Relaxed point defects in CaAl2O4 (P21/m)

Each is one defect in a periodic cell, named by the atoms that it adds and removes. Nearby atoms may have rearranged, and its site needn't be the most stable one. Unless it was free, the lattice is the bulk crystal's, which may come from another functional.

One interstitial Ag atom (AgAl32Ca16O64, charge +3), loosely relaxed in r2SCAN:
113
Lattice="-4.1666 7.5232 -6.9121 -4.1666 -7.5232 -6.9121 -11.1195 0 0.0008" pbc="T T T"
O -17.421 -0.986 -11.769
O -14.546 -0.961 -11.753
O -8.981 -0.982 -11.783
O -11.846 -0.963 -11.724
Ca -13.21 -2.828 -10.897
Ca -7.648 -2.829 -10.896
Ca -13.174 0.863 -10.854
Ca -7.672 0.858 -10.906
Ca -15.985 -0.984 -9.902
Ca -10.412 -0.961 -9.887
Ca -16.132 2.609 -9.802
Ca -10.31 2.743 -9.842
O -14.599 4.7 -9.273
O -6.187 4.692 -9.085
O -14.669 -2.829 -9.037
O -9.082 -2.829 -8.979
O -6.222 -2.827 -9.024
O -14.643 0.893 -9.023
O -11.754 0.907 -9.033
O -9.066 0.893 -9.004
O -6.221 0.858 -9.036
O -11.667 4.694 -9.011
O -9.037 4.694 -9.026
O -11.788 -2.83 -8.933
Al -13.284 -2.829 -7.868
Al -7.613 -2.828 -7.813
Al -7.617 0.919 -7.814
Al -13.196 0.965 -7.849
Al -13.112 4.695 -7.846
Al -7.615 4.694 -7.825
Al -4.912 4.694 -7.756
Al -10.432 -6.599 -7.7
Al -4.872 -6.545 -7.68
Al -10.416 -2.829 -7.686
Al -4.907 -2.829 -7.686
Al -10.433 0.939 -7.7
Al -4.872 0.887 -7.678
Al -10.384 4.693 -7.695
O -13.194 2.83 -7.488
O -4.861 2.802 -7.484
O -13.192 6.56 -7.487
O -4.862 6.586 -7.484
O -13.193 -4.682 -7.415
O -10.44 -4.705 -7.384
O -7.64 -4.697 -7.406
O -4.864 -4.691 -7.419
O -13.193 -0.976 -7.414
O -10.441 -0.955 -7.384
O -7.639 -0.96 -7.405
O -4.864 -0.966 -7.42
O -10.398 2.809 -7.443
O -7.632 2.795 -7.434
O -10.398 6.578 -7.443
O -7.631 6.593 -7.434
O -14.585 4.694 -6.574
O -6.253 4.695 -6.473
O -14.578 -6.594 -6.43
O -11.833 -6.635 -6.446
O -9.051 -6.582 -6.387
O -6.252 -6.591 -6.43
O -14.582 -2.829 -6.408
O -6.278 -2.829 -6.379
O -14.578 0.936 -6.429
O -9.053 0.924 -6.386
O -6.251 0.932 -6.429
O -11.833 0.979 -6.446
O -11.797 4.694 -6.448
O -9.008 4.694 -6.419
O -11.741 -2.831 -6.256
O -9.052 -2.829 -6.33
Al -8.993 -4.739 -6.168
Al -8.993 -0.921 -6.167
Al -14.572 2.827 -6.203
Al -9.007 2.817 -6.151
Al -14.571 6.561 -6.203
Al -9.007 6.571 -6.151
Al -11.898 -4.855 -6.092
Al -14.589 -4.711 -6.136
Al -14.589 -0.947 -6.136
Al -11.898 -0.801 -6.091
Al -6.257 -4.73 -6.029
Al -6.258 -0.927 -6.028
Al -11.818 2.846 -6.046
Al -6.269 2.819 -6.049
Al -11.819 6.543 -6.046
Al -6.27 6.569 -6.048
O -4.815 2.847 -4.87
O -13.255 2.852 -4.859
O -10.484 -4.796 -4.801
O -7.683 -4.783 -4.805
O -13.244 -4.736 -4.818
O -4.817 -4.728 -4.823
O -13.245 -0.924 -4.818
O -10.483 -0.861 -4.802
O -7.683 -0.876 -4.803
O -4.816 -0.931 -4.823
O -10.379 2.827 -4.841
O -7.678 2.829 -4.812
Ag -10.976 -2.829 -4.396
Ca -8.386 -2.83 -4.016
Ca -3.5 -2.83 -3.97
Ca -3.503 1.007 -3.994
Ca -9.006 1.002 -3.943
Ca -6.243 2.826 -2.974
Ca -11.821 2.851 -2.989
Ca -6.142 -0.877 -2.93
Ca -11.964 -0.738 -2.889
O -10.475 0.975 -2.112
O -7.587 0.959 -2.122
O -4.899 0.971 -2.092
O -2.055 1.008 -2.124
Al -9.029 0.901 -0.938
Al -3.451 0.946 -0.903

One interstitial Ag atom (AgAl32Ca16O64, charge -1), loosely relaxed in r2SCAN:
113
Lattice="-4.1666 7.5232 -6.9121 -4.1666 -7.5232 -6.9121 -11.1195 0 0.0008" pbc="T T T"
Al -15.985 -0.947 -12.933
Al -10.425 -0.939 -12.918
O -17.396 -0.934 -11.697
O -14.54 -0.934 -11.738
O -11.855 -0.925 -11.706
O -8.979 -0.923 -11.707
Ca -13.196 -2.822 -10.903
Ca -7.627 -2.82 -10.856
Ca -13.188 0.934 -10.883
Ca -7.639 0.928 -10.871
Ca -15.964 -0.941 -9.867
Ca -10.415 -0.916 -9.89
Ca -10.397 2.852 -9.886
Ca -15.971 2.75 -9.776
O -11.736 -2.82 -9.142
O -11.751 0.976 -9.053
O -14.617 -2.819 -9.021
O -9.04 -2.821 -9.019
O -6.186 -2.82 -9.021
O -14.622 0.925 -9.004
O -6.2 0.909 -9.005
O -9.051 0.969 -9.025
O -11.744 4.704 -9.004
O -9.054 4.704 -8.987
O -14.575 4.704 -8.852
O -6.236 4.707 -8.888
Al -13.166 -2.82 -7.866
Al -10.405 -2.82 -7.758
Al -7.608 -2.819 -7.797
Al -7.612 0.948 -7.799
Al -13.18 0.972 -7.825
Al -13.157 4.703 -7.759
Al -7.618 4.704 -7.753
Al -10.411 -6.611 -7.727
Al -4.873 -6.573 -7.667
Al -4.856 -2.82 -7.681
Al -4.872 0.932 -7.666
Al -10.411 0.971 -7.727
Al -10.417 4.703 -7.688
Al -4.869 4.704 -7.651
O -10.399 -4.729 -7.476
O -10.399 -0.91 -7.476
O -13.193 -4.735 -7.443
O -7.626 -4.694 -7.411
O -4.846 -4.694 -7.425
O -13.193 -0.904 -7.443
O -7.626 -0.945 -7.412
O -4.846 -0.946 -7.425
O -13.187 2.837 -7.389
O -10.399 2.841 -7.432
O -7.616 2.827 -7.389
O -4.862 2.82 -7.386
O -13.186 6.57 -7.388
O -10.399 6.565 -7.432
O -7.616 6.58 -7.388
O -4.862 6.587 -7.384
O -11.814 -2.82 -6.658
O -11.8 -6.633 -6.476
O -11.8 0.993 -6.476
O -14.598 -6.603 -6.418
O -9.001 -6.602 -6.444
O -6.25 -6.571 -6.402
O -14.55 -2.819 -6.404
O -9.059 -2.82 -6.4
O -6.246 -2.819 -6.422
O -6.251 0.932 -6.403
O -14.599 0.964 -6.418
O -9 0.962 -6.444
O -11.793 4.703 -6.396
O -9.019 4.703 -6.384
O -14.59 4.704 -6.313
O -6.244 4.703 -6.33
Al -9.009 -4.72 -6.152
Al -9.009 -0.919 -6.153
Al -11.823 -4.833 -6.07
Al -14.562 -4.722 -6.142
Al -14.562 -0.917 -6.142
Al -11.822 -0.807 -6.068
Al -14.568 2.827 -6.12
Al -9.004 2.815 -6.141
Al -14.568 6.581 -6.119
Al -9.004 6.591 -6.141
Al -6.262 -4.693 -6.017
Al -6.263 -0.946 -6.017
Al -11.819 2.83 -6.022
Al -6.258 2.823 -6.007
O -10.338 -4.924 -4.892
O -10.337 -0.715 -4.891
O -13.272 -4.917 -4.85
O -7.677 -4.689 -4.806
O -4.816 -4.687 -4.828
O -7.678 -0.951 -4.806
O -4.817 -0.951 -4.828
O -13.272 -0.723 -4.849
O -13.229 2.818 -4.785
O -10.375 2.818 -4.827
O -7.687 2.807 -4.796
O -4.812 2.807 -4.795
Ag -11.755 -2.822 -4.486
Ca -9.022 0.95 -3.971
Ca -3.473 0.955 -3.959
Ca -9.045 -2.823 -3.9
Ca -3.401 -2.82 -3.908
Ca -6.23 -0.968 -2.974
Ca -11.796 2.825 -2.955
Ca -6.251 2.799 -2.98
Ca -11.808 -0.865 -2.866
O -7.584 0.906 -2.141
O -4.884 0.915 -2.112
O -10.455 0.957 -2.092
O -2.034 0.976 -2.093
Al -9.013 0.911 -0.913
Al -3.445 0.936 -0.886

One interstitial Ag atom (AgAl32Ca16O64, atomic moments summing to 0.8 μB), loosely relaxed in r2SCAN:
113
Lattice="-4.1666 7.5232 -6.9121 -4.1666 -7.5232 -6.9121 -11.1195 0 0.0008" pbc="T T T"
Al -15.985 -0.952 -12.937
Al -10.425 -0.939 -12.926
O -17.397 -0.937 -11.706
O -14.54 -0.935 -11.74
O -11.851 -0.933 -11.709
O -8.979 -0.931 -11.718
Ca -13.197 -2.82 -10.89
Ca -7.628 -2.821 -10.865
Ca -13.186 0.933 -10.886
Ca -7.639 0.929 -10.874
Ca -15.962 -0.956 -9.868
Ca -10.412 -0.922 -9.884
Ca -10.397 2.837 -9.878
Ca -15.975 2.679 -9.774
O -11.744 -2.82 -9.095
O -11.752 0.972 -9.051
O -14.618 -2.82 -9.011
O -9.047 -2.82 -9.013
O -6.189 -2.819 -9.02
O -14.621 0.918 -9.003
O -6.198 0.9 -9.007
O -9.049 0.961 -9.02
O -11.74 4.704 -9.015
O -9.058 4.704 -8.996
O -14.584 4.704 -8.917
O -6.225 4.706 -8.946
Al -13.166 -2.82 -7.848
Al -7.609 -2.82 -7.8
Al -7.612 0.941 -7.796
Al -13.178 0.969 -7.826
Al -13.163 4.703 -7.779
Al -7.615 4.703 -7.773
Al -10.411 -6.608 -7.723
Al -4.871 -6.555 -7.654
Al -10.414 -2.82 -7.74
Al -4.86 -2.82 -7.679
Al -4.871 0.915 -7.654
Al -10.411 0.968 -7.723
Al -10.417 4.703 -7.69
Al -4.866 4.703 -7.679
O -10.408 -4.722 -7.464
O -10.407 -0.918 -7.463
O -13.187 -4.725 -7.439
O -7.627 -4.692 -7.408
O -4.846 -4.689 -7.419
O -4.846 -0.95 -7.419
O -13.187 -0.914 -7.438
O -7.627 -0.947 -7.408
O -13.19 2.833 -7.403
O -10.399 2.836 -7.436
O -7.616 2.821 -7.399
O -4.857 2.811 -7.403
O -13.19 6.574 -7.402
O -10.399 6.571 -7.436
O -7.617 6.585 -7.398
O -4.857 6.596 -7.402
O -11.812 -2.82 -6.57
O -11.801 -6.629 -6.466
O -11.801 0.989 -6.466
O -14.588 -6.592 -6.406
O -9.011 -6.593 -6.428
O -6.25 -6.569 -6.4
O -14.551 -2.82 -6.396
O -9.058 -2.82 -6.394
O -6.247 -2.82 -6.412
O -6.25 0.93 -6.4
O -14.588 0.952 -6.406
O -9.011 0.954 -6.428
O -14.588 4.704 -6.356
O -11.798 4.703 -6.408
O -9.017 4.703 -6.393
O -6.242 4.703 -6.375
Al -9.009 -4.713 -6.154
Al -9.009 -0.927 -6.154
Al -11.821 -4.829 -6.096
Al -14.56 -4.712 -6.143
Al -14.56 -0.928 -6.144
Al -11.821 -0.81 -6.096
Al -14.567 2.828 -6.128
Al -9.003 2.821 -6.143
Al -14.567 6.58 -6.127
Al -9.003 6.586 -6.143
Al -6.263 -4.691 -6.015
Al -6.264 -0.948 -6.015
Al -11.818 2.835 -6.025
Al -6.258 2.823 -6.014
O -10.367 -4.838 -4.88
O -10.367 -0.802 -4.879
O -13.241 -4.829 -4.843
O -7.684 -4.686 -4.801
O -4.809 -4.685 -4.821
O -7.684 -0.955 -4.8
O -4.809 -0.955 -4.821
O -13.242 -0.811 -4.843
O -13.23 2.82 -4.794
O -10.373 2.819 -4.828
O -7.684 2.816 -4.798
O -4.812 2.815 -4.806
Ag -11.752 -2.821 -4.391
Ca -9.02 0.948 -3.974
Ca -3.473 0.955 -3.962
Ca -8.974 -2.821 -3.91
Ca -3.48 -2.821 -3.912
Ca -6.231 -0.952 -2.966
Ca -11.796 2.839 -2.956
Ca -6.245 2.806 -2.973
Ca -11.809 -0.793 -2.862
O -7.585 0.913 -2.139
O -4.883 0.923 -2.107
O -10.454 0.966 -2.091
O -2.032 0.984 -2.095
Al -9.011 0.914 -0.914
Al -3.445 0.943 -0.884

One interstitial Ag atom (AgAl32Ca16O64, charge +2, atomic moments summing to 0.9 μB), loosely relaxed in r2SCAN:
113
Lattice="-4.1666 7.5232 -6.9121 -4.1666 -7.5232 -6.9121 -11.1195 0 0.0008" pbc="T T T"
O -17.415 -0.977 -11.753
O -14.545 -0.961 -11.753
O -8.982 -0.972 -11.77
O -11.846 -0.96 -11.728
Ca -13.197 -2.829 -10.89
Ca -7.648 -2.829 -10.893
Ca -13.181 0.884 -10.872
Ca -7.665 0.871 -10.898
Ca -15.977 -0.98 -9.892
Ca -10.413 -0.965 -9.89
Ca -10.333 2.768 -9.857
Ca -16.083 2.586 -9.802
O -14.624 4.696 -9.158
O -6.187 4.693 -9.082
O -14.645 -2.829 -9.021
O -11.776 -2.828 -8.982
O -9.067 -2.829 -8.993
O -6.206 -2.829 -9.029
O -14.637 0.892 -9.018
O -11.754 0.92 -9.046
O -9.064 0.905 -9.017
O -6.218 0.86 -9.029
O -11.693 4.694 -9.019
O -9.042 4.694 -9.024
Al -13.23 -2.829 -7.835
Al -7.609 -2.829 -7.814
Al -7.622 0.919 -7.808
Al -13.188 0.959 -7.843
Al -13.147 4.694 -7.84
Al -7.61 4.694 -7.825
Al -4.886 4.693 -7.759
Al -10.428 -6.603 -7.711
Al -4.873 -6.544 -7.668
Al -10.419 -2.829 -7.702
Al -4.887 -2.829 -7.685
Al -10.428 0.945 -7.711
Al -4.873 0.887 -7.668
Al -10.397 4.694 -7.697
O -13.197 2.827 -7.469
O -4.861 2.795 -7.468
O -13.197 6.561 -7.469
O -4.861 6.593 -7.469
O -13.193 -4.708 -7.422
O -10.434 -4.712 -7.418
O -7.641 -4.695 -7.403
O -4.858 -4.693 -7.419
O -13.194 -0.95 -7.422
O -7.64 -0.962 -7.403
O -4.858 -0.965 -7.419
O -10.434 -0.945 -7.418
O -10.399 2.815 -7.448
O -7.626 2.801 -7.435
O -10.399 6.573 -7.448
O -7.625 6.588 -7.435
O -11.824 -6.637 -6.455
O -11.824 0.979 -6.455
O -14.59 4.694 -6.512
O -6.245 4.694 -6.471
O -14.58 -6.594 -6.417
O -9.036 -6.59 -6.407
O -6.254 -6.586 -6.422
O -14.574 -2.829 -6.403
O -11.797 -2.829 -6.377
O -9.059 -2.829 -6.354
O -6.265 -2.829 -6.393
O -14.58 0.936 -6.417
O -9.036 0.933 -6.406
O -6.254 0.928 -6.422
O -11.805 4.694 -6.446
O -9.011 4.694 -6.419
Al -9.009 -4.732 -6.158
Al -9.009 -0.926 -6.159
Al -14.571 2.826 -6.185
Al -9.006 2.82 -6.156
Al -14.571 6.562 -6.185
Al -9.005 6.569 -6.156
Al -11.868 -4.847 -6.099
Al -14.576 -4.712 -6.14
Al -14.577 -0.946 -6.14
Al -11.868 -0.811 -6.099
Al -6.26 -4.717 -6.027
Al -6.26 -0.941 -6.028
Al -11.821 2.841 -6.047
Al -6.266 2.822 -6.048
Al -11.821 6.548 -6.047
Al -6.266 6.567 -6.048
O -4.816 2.837 -4.857
O -10.434 -4.817 -4.84
O -13.227 -4.733 -4.818
O -7.678 -4.747 -4.801
O -4.808 -4.723 -4.824
O -13.228 -0.925 -4.818
O -7.678 -0.911 -4.801
O -4.808 -0.936 -4.824
O -10.434 -0.841 -4.84
O -13.248 2.842 -4.841
O -10.378 2.826 -4.841
O -7.679 2.825 -4.816
Ag -11.202 -2.829 -4.349
Ca -8.574 -2.83 -3.98
Ca -3.499 -2.83 -3.965
Ca -9.014 0.981 -3.961
Ca -3.499 0.993 -3.986
Ca -11.811 2.847 -2.98
Ca -6.247 2.832 -2.978
Ca -6.167 -0.902 -2.945
Ca -11.916 -0.717 -2.89
O -7.587 0.946 -2.135
O -10.469 0.974 -2.106
O -4.898 0.961 -2.105
O -2.052 1.006 -2.117
Al -9.021 0.906 -0.931
Al -3.456 0.947 -0.897

One interstitial Ag atom (AgAl64Ca32O128, charge +1), loosely relaxed in r2SCAN:
225
Lattice="9.7263 -7.5232 6.9117 -9.7263 -7.5232 -6.9117 12.5126 0 -6.9133" pbc="T T T"
O 2.128 -8.476 -11.746
O 4.818 -8.472 -11.714
Ca 3.474 -6.594 -10.859
Ca 0.706 -8.478 -9.885
Ca 6.255 -8.473 -9.863
Ca 6.243 -4.716 -9.85
O 4.917 -10.344 -9.024
O 7.612 -10.344 -8.992
O -0.641 -6.602 -9.035
O 2.055 -6.595 -9.004
O 4.916 -6.588 -9.019
O 7.607 -6.592 -8.994
Al 3.5 -10.344 -7.8
Al 9.055 -10.344 -7.786
Al -2.069 -6.613 -7.82
Al 3.5 -6.591 -7.796
Al 9.048 -6.601 -7.784
Al 9.052 -2.821 -7.804
Al 0.688 -10.344 -7.694
Al 6.242 -10.344 -7.679
Al -4.878 -6.584 -7.677
Al 0.696 -6.613 -7.706
Al 6.241 -6.59 -7.677
Al 6.235 -2.821 -7.677
O 6.258 -12.223 -7.417
O 9.04 -12.218 -7.388
O 11.821 -12.208 -7.393
O -4.863 -8.464 -7.421
O -2.082 -8.475 -7.411
O 0.705 -8.476 -7.43
O 3.485 -8.466 -7.403
O 6.258 -8.465 -7.417
O 9.04 -8.471 -7.388
O 11.821 -8.48 -7.393
O 0.698 -4.719 -7.432
O 3.48 -4.702 -7.4
O 6.256 -4.704 -7.42
O 9.045 -4.71 -7.419
O 10.43 -2.821 -6.455
O 10.416 -14.098 -6.393
O 13.209 -14.098 -6.379
O -0.696 -10.344 -6.419
O 2.088 -10.344 -6.395
O 4.862 -10.344 -6.409
O 7.641 -10.344 -6.386
O 10.419 -10.344 -6.39
O 13.213 -10.344 -6.371
O -6.254 -6.582 -6.403
O -3.471 -6.591 -6.397
O -0.695 -6.619 -6.439
O 2.086 -6.592 -6.398
O 4.86 -6.584 -6.408
O 7.646 -6.584 -6.391
O 10.417 -6.59 -6.394
O 13.209 -6.591 -6.379
O 4.857 -2.821 -6.402
O 7.648 -2.821 -6.403
Al 7.657 -12.221 -6.126
Al 13.231 -12.214 -6.107
Al -3.458 -8.471 -6.134
Al 2.104 -8.473 -6.136
Al 7.657 -8.468 -6.126
Al 13.231 -8.474 -6.107
Al -0.71 -4.805 -6.091
Al 2.105 -4.716 -6.139
Al 7.664 -4.701 -6.14
Al 13.22 -4.7 -6.145
Al 13.22 -0.943 -6.145
Al 4.847 -12.221 -6.016
Al 10.401 -12.213 -5.997
Al -6.274 -8.466 -6.02
Al -0.711 -8.483 -6.022
Al 4.847 -8.468 -6.016
Al 10.401 -8.475 -5.997
Al 4.852 -4.708 -6.018
Al 10.408 -4.698 -6.033
Al 10.408 -0.944 -6.033
O 0.733 -12.22 -4.819
O 3.429 -12.221 -4.789
O 6.292 -12.225 -4.813
O 8.983 -12.223 -4.782
O 11.856 -12.224 -4.8
O 14.555 -12.226 -4.777
O -4.828 -8.468 -4.816
O -2.128 -8.469 -4.795
O 0.733 -8.469 -4.819
O 3.429 -8.468 -4.789
O 6.292 -8.463 -4.813
O 8.983 -8.465 -4.782
O 11.856 -8.465 -4.8
O 14.555 -8.463 -4.777
O -2.111 -4.753 -4.812
O 0.721 -4.754 -4.835
O -4.816 -4.707 -4.807
O 3.429 -4.708 -4.789
O 6.299 -4.702 -4.819
O 8.993 -4.691 -4.807
O 11.854 -4.689 -4.835
O 14.545 -4.693 -4.802
O 8.992 -0.951 -4.807
O 6.299 -0.94 -4.819
Ag -0.683 -2.821 -4.229
Ca 7.645 -14.108 -3.959
Ca 7.642 -10.344 -3.952
Ca 7.645 -6.581 -3.959
Ca 7.643 -2.821 -3.958
Ca 13.204 -2.821 -3.958
Ca -3.486 -10.344 -3.943
Ca 2.09 -10.344 -3.943
Ca 13.198 -10.344 -3.93
Ca -3.509 -6.614 -3.947
Ca 2.114 -6.614 -3.949
Ca 13.2 -6.571 -3.948
Ca 2.217 -2.821 -3.942
Ca 4.877 -12.22 -2.95
Ca 10.427 -12.235 -2.956
Ca 4.877 -8.468 -2.95
Ca 10.427 -8.453 -2.956
Ca 10.432 -4.687 -2.973
Ca 15.981 -4.692 -2.952
Ca -0.688 -12.183 -2.947
Ca -0.688 -8.505 -2.947
Ca 15.97 -8.449 -2.939
Ca -0.688 -4.977 -2.873
Ca 4.896 -4.712 -2.948
Ca 4.896 -0.929 -2.948
O 3.524 -14.096 -2.103
O 6.213 -14.114 -2.093
O -2.035 -10.344 -2.093
O 0.659 -10.344 -2.068
O 3.524 -10.344 -2.097
O 6.218 -10.344 -2.082
O 9.087 -10.344 -2.121
O 11.777 -10.344 -2.077
O 14.637 -10.344 -2.101
O 17.32 -10.344 -2.083
O -2.043 -6.646 -2.088
O 0.663 -6.645 -2.066
O 3.524 -6.593 -2.103
O 6.213 -6.575 -2.093
O 9.085 -6.563 -2.123
O 11.781 -6.571 -2.092
O 14.642 -6.578 -2.108
O 17.333 -6.573 -2.082
O -2.044 -2.821 -2.147
O 0.664 -2.821 -2.121
O 3.536 -2.821 -2.106
O 6.218 -2.821 -2.091
O 9.084 -2.821 -2.119
O 11.782 -2.821 -2.095
Al 2.112 -14.089 -0.871
Al 2.109 -10.344 -0.87
Al 7.661 -10.344 -0.905
Al 13.226 -10.344 -0.878
Al 2.112 -6.6 -0.871
Al 7.658 -6.552 -0.908
Al 13.227 -6.575 -0.884
Al 18.774 -6.564 -0.872
Al 2.107 -2.821 -0.888
Al 7.665 -2.821 -0.895
Al 4.851 -10.344 -0.762
Al 10.42 -10.344 -0.79
Al 4.849 -6.582 -0.765
Al 10.422 -6.552 -0.794
Al 15.967 -6.575 -0.765
Al -0.709 -2.821 -0.822
Al 4.854 -2.821 -0.769
Al -0.712 -14.05 -0.713
Al -0.709 -10.344 -0.742
Al -0.712 -6.638 -0.714
O 2.096 -12.217 -0.47
O 4.873 -12.224 -0.502
O 7.65 -12.243 -0.509
O 2.096 -8.471 -0.47
O 4.873 -8.464 -0.502
O 13.206 -8.463 -0.488
O 15.982 -8.461 -0.509
O 18.771 -8.455 -0.507
O 7.65 -8.446 -0.509
O 10.424 -8.447 -0.521
O -0.694 -4.728 -0.527
O 2.086 -4.711 -0.503
O 4.864 -4.701 -0.509
O 7.644 -4.69 -0.499
O 10.431 -4.69 -0.518
O 13.212 -4.699 -0.491
O -0.694 -0.914 -0.527
O 2.086 -0.931 -0.503
O 9.026 -10.344 0.439
O 3.484 -10.344 0.519
O 6.272 -10.344 0.527
O 11.795 -10.344 0.531
O 3.472 -6.583 0.509
O 6.256 -6.574 0.515
O 11.812 -6.574 0.513
O 14.587 -6.581 0.504
O 17.372 -6.581 0.521
O 9.031 -6.546 0.473
O 0.687 -2.821 0.48
O 3.464 -2.821 0.493
O 6.249 -2.821 0.52
Al 6.273 -12.238 0.772
Al 6.273 -8.451 0.772
Al 17.391 -8.464 0.772
Al 9.016 -8.36 0.821
Al 11.831 -8.449 0.773
Al 6.269 -4.694 0.778
Al 11.83 -4.692 0.776
Al 3.458 -12.225 0.905
Al 3.458 -8.464 0.905
Al 14.578 -8.457 0.894
Al 3.452 -4.699 0.892
Al 9.015 -4.682 0.89
O 4.911 -8.458 2.104
O 13.155 -8.457 2.123
O 7.615 -8.412 2.1
O 10.447 -8.411 2.077
O 4.899 -4.697 2.096
O 7.598 -4.696 2.117
Ca 6.121 -10.344 2.97
Ca 6.218 -6.551 2.964
Ca 11.84 -6.551 2.962
Ca 9.039 -8.188 4.039
O 7.684 -6.52 4.824
O 10.389 -6.52 4.846
